Relaxed structures: P63/mmc Ru2B3(10-10) on C2/m Sr2Ru3O10(100)

2 cells of Ru2B3(10-10) on 2 of Sr2Ru3O10(100), with [1-210] along [010]; the film is strained by +2.5% and −4.9% in the plane and +0.9% along its normal. The learned potential PET-MAD placed the film on the substrate, for up to three pairs of terminations. DFT then relaxed up to 6 Å on each side of the interface, with the rest of the substrate held and the rest of the film rigid, and the same atoms of each slab alone.

The interface (60 B, 60 O, 58 Ru and 12 Sr atoms), relaxed in r2SCAN+rVV10:
190
Lattice="5.5284 0 0 0 13.0824 0 0 0 40.32" pbc="T T F"
O 0.013 2.201 6.774
O 0.013 8.742 6.774
Sr 2.772 2.149 6.905
Sr 2.772 8.69 6.905
O 0.008 6.142 7.024
O 0.008 12.683 7.024
O 2.771 6.132 7.216
O 2.771 12.673 7.216
O 1.377 3.977 8.24
O 4.169 3.977 8.241
O 1.377 10.518 8.24
O 4.169 10.518 8.241
Ru 0.007 2.687 8.495
Ru 1.256 5.96 8.456
Ru 4.289 5.96 8.454
Ru 0.007 9.228 8.495
Ru 1.256 12.501 8.456
Ru 4.289 12.501 8.454
O 1.421 1.33 8.775
O 4.125 1.329 8.772
O 1.421 7.871 8.775
O 4.125 7.87 8.772
O 2.772 5.72 9.608
O 2.772 12.261 9.608
O 0.009 5.767 9.933
O 0.009 12.308 9.933
O 0.011 2.801 10.302
Sr 2.77 3.208 10.341
O 0.011 9.343 10.302
Sr 2.77 9.749 10.341
Sr 0 0.801 11.943
Sr 0 7.343 11.943
O 2.764 1.257 11.953
O 2.764 7.798 11.953
O 2.764 4.651 12.336
O 2.764 11.192 12.336
O 0 4.701 12.603
O 0 11.242 12.603
O 1.392 2.652 13.71
O 4.136 2.652 13.71
O 1.392 9.193 13.71
O 4.136 9.193 13.71
Ru 2.764 1.327 13.803
Ru 1.498 4.597 13.803
Ru 4.03 4.597 13.803
Ru 2.764 7.868 13.803
Ru 1.498 11.138 13.803
Ru 4.03 11.138 13.803
O 1.392 0.001 13.896
O 4.136 0.001 13.896
O 1.392 6.543 13.896
O 4.136 6.543 13.896
O 0 4.493 15.003
O 0 11.035 15.003
O 2.764 4.543 15.27
O 2.764 11.085 15.27
O 2.764 1.396 15.653
Sr 0 1.852 15.663
O 2.764 7.937 15.653
Sr 0 8.393 15.663
Sr 2.744 5.928 17.167
O 0.028 6.49 17.216
Sr 2.754 12.501 17.23
O 5.522 12.943 17.195
O 5.518 3.286 17.841
O 2.749 3.405 17.854
O 5.52 9.942 17.943
O 2.75 9.998 17.943
Ru 5.515 0.032 18.989
Ru 5.523 6.597 19.045
O 4.123 1.346 19.056
O 1.369 1.352 19.064
O 4.17 7.961 19.138
Ru 1.368 3.258 19.186
Ru 4.136 3.256 19.182
O 4.168 5.211 19.227
O 1.326 7.972 19.176
O 1.338 5.205 19.258
Ru 1.371 9.886 19.285
Ru 4.138 9.883 19.282
O 1.376 11.816 19.377
O 4.119 11.819 19.371
Sr 2.768 6.651 20.489
Sr 2.75 0.288 20.793
O 5.512 3.143 20.82
O 2.749 3.092 20.894
O 5.512 0.27 21.073
O 5.498 6.628 21.127
O 2.75 9.798 21.084
O 5.51 9.846 21.071
B 5.509 3.217 22.165
B 2.746 3.169 22.267
B 2.746 10.436 22.331
B 5.509 10.458 22.307
B 5.509 0.225 22.366
Ru 5.508 8.203 22.588
Ru 5.507 5.45 22.767
Ru 2.743 8.311 22.831
Ru 2.743 5.346 22.886
B 1.321 3.877 23.325
B 4.167 3.878 23.326
B 1.326 9.697 23.449
Ru 1.34 1.766 23.491
Ru 4.15 1.765 23.492
B 1.394 6.864 23.548
B 4.092 6.864 23.549
B 4.162 9.696 23.45
Ru 1.354 11.802 23.484
Ru 4.135 11.802 23.484
B 2.745 0.263 23.939
B 1.311 0.265 25.11
B 4.177 0.265 25.111
B 1.338 3.153 25.073
B 4.15 3.153 25.074
B 1.341 10.459 25.121
B 4.146 10.459 25.121
Ru 1.356 5.339 25.204
Ru 4.131 5.34 25.204
Ru 1.344 8.264 25.201
Ru 4.143 8.264 25.201
Ru 2.744 1.717 25.991
Ru 5.508 1.708 26.023
B 2.744 3.903 26.015
B 5.508 3.906 26.032
B 2.743 6.812 26.027
B 5.508 6.805 26.041
B 2.743 9.703 26.026
B 5.508 9.705 26.047
Ru 2.744 11.903 25.995
Ru 5.508 11.912 26.024
B 2.744 0.267 27.685
B 5.508 0.267 27.685
B 2.744 3.15 27.68
B 5.508 3.15 27.68
Ru 2.745 5.362 27.708
Ru 5.509 5.362 27.708
Ru 2.743 8.254 27.707
Ru 5.507 8.254 27.707
B 2.744 10.467 27.682
B 5.508 10.467 27.682
Ru 1.362 1.713 28.538
Ru 4.126 1.713 28.538
Ru 1.362 11.903 28.541
Ru 4.126 11.903 28.541
B 1.362 3.925 28.565
B 4.126 3.925 28.565
B 1.362 6.808 28.562
B 4.126 6.808 28.562
B 1.361 9.691 28.567
B 4.125 9.691 28.567
B 1.362 0.267 30.222
B 4.126 0.267 30.222
B 1.361 3.151 30.221
B 4.125 3.151 30.221
Ru 1.362 5.363 30.22
Ru 4.127 5.363 30.22
Ru 1.361 8.248 30.219
Ru 4.125 8.248 30.219
B 1.362 10.464 30.221
B 4.127 10.464 30.221
Ru 2.743 1.714 31.066
Ru 5.507 1.714 31.066
B 2.743 3.934 31.113
B 5.508 3.934 31.113
B 2.745 6.806 31.062
B 5.509 6.806 31.062
B 2.744 9.682 31.113
B 5.508 9.682 31.113
Ru 2.744 11.899 31.066
Ru 5.508 11.899 31.066
B 2.746 3.184 32.814
B 5.51 3.184 32.814
Ru 2.747 5.378 32.779
Ru 5.511 5.378 32.779
Ru 2.745 8.234 32.776
Ru 5.51 8.234 32.776
B 2.747 10.429 32.814
B 5.511 10.429 32.814
B 2.746 0.263 32.897
B 5.511 0.263 32.897
Ru 1.362 1.757 33.47
Ru 4.126 1.757 33.47
B 1.363 3.936 33.54
B 4.127 3.936 33.54
B 1.367 6.807 33.492
B 4.131 6.807 33.492
B 1.364 9.675 33.535
B 4.128 9.675 33.535
Ru 1.363 11.855 33.475
Ru 4.127 11.855 33.475

The strained slab of P63/mmc Ru2B3(10-10) alone (60 B and 40 Ru atoms), relaxed in r2SCAN+rVV10:
100
Lattice="5.5284 0 0 0 13.0824 0 0 0 24" pbc="T T F"
B 2.683 0.281 6.631
B 5.447 0.281 6.631
B 2.682 3.163 6.555
B 5.447 3.163 6.555
B 2.682 10.482 6.556
B 5.446 10.482 6.556
Ru 2.682 5.326 6.651
Ru 5.447 5.326 6.651
Ru 2.682 8.319 6.651
Ru 5.446 8.319 6.651
B 1.3 3.892 7.306
B 4.064 3.892 7.306
B 1.3 6.822 7.259
B 4.064 6.822 7.259
B 1.3 9.753 7.306
B 4.064 9.753 7.306
Ru 1.3 1.704 7.352
Ru 4.064 1.704 7.352
Ru 1.3 11.941 7.353
Ru 4.064 11.941 7.353
B 1.3 0.281 9.046
B 4.064 0.281 9.046
B 1.3 3.161 9.012
B 4.064 3.161 9.012
B 1.3 10.485 9.013
B 4.064 10.485 9.013
Ru 1.3 5.371 9.064
Ru 4.064 5.371 9.064
Ru 1.3 8.275 9.065
Ru 4.064 8.275 9.065
Ru 2.682 1.722 9.895
Ru 5.446 1.722 9.895
B 2.682 3.934 9.905
B 5.447 3.934 9.905
B 2.682 6.823 9.898
B 5.446 6.823 9.898
B 2.682 9.712 9.906
B 5.446 9.712 9.906
Ru 2.682 11.924 9.896
Ru 5.446 11.924 9.896
B 2.682 0.281 11.562
B 5.447 0.281 11.562
B 2.682 3.164 11.557
B 5.446 3.164 11.557
Ru 2.683 5.377 11.585
Ru 5.447 5.377 11.585
Ru 2.681 8.269 11.584
Ru 5.445 8.269 11.584
B 2.682 10.481 11.559
B 5.446 10.481 11.559
Ru 1.3 1.728 12.415
Ru 4.064 1.728 12.415
B 1.3 3.94 12.442
B 4.064 3.94 12.442
B 1.3 6.823 12.439
B 4.064 6.823 12.439
B 1.299 9.706 12.444
B 4.064 9.706 12.444
Ru 1.3 11.918 12.418
Ru 4.064 11.918 12.418
B 1.3 0.282 14.099
B 4.064 0.282 14.099
B 1.299 3.166 14.098
B 4.064 3.166 14.098
Ru 1.301 5.377 14.097
Ru 4.065 5.377 14.097
Ru 1.3 8.263 14.096
Ru 4.064 8.263 14.096
B 1.301 10.479 14.098
B 4.065 10.479 14.098
Ru 2.681 1.728 14.942
Ru 5.445 1.728 14.942
B 2.683 6.82 14.939
B 5.447 6.82 14.939
Ru 2.682 11.914 14.943
Ru 5.446 11.914 14.943
B 2.682 3.948 14.99
B 5.446 3.948 14.99
B 2.682 9.697 14.989
B 5.446 9.697 14.989
B 2.684 3.198 16.691
B 5.448 3.198 16.691
Ru 2.685 5.392 16.655
Ru 5.45 5.392 16.655
Ru 2.684 8.248 16.652
Ru 5.448 8.248 16.652
B 2.685 10.444 16.691
B 5.449 10.444 16.691
B 2.684 0.278 16.774
B 5.449 0.278 16.774
Ru 1.3 1.772 17.347
Ru 4.064 1.772 17.347
B 1.301 3.951 17.417
B 4.065 3.951 17.417
B 1.305 6.822 17.369
B 4.07 6.822 17.369
B 1.302 9.69 17.412
B 4.066 9.69 17.412
Ru 1.301 11.869 17.351
Ru 4.065 11.869 17.351
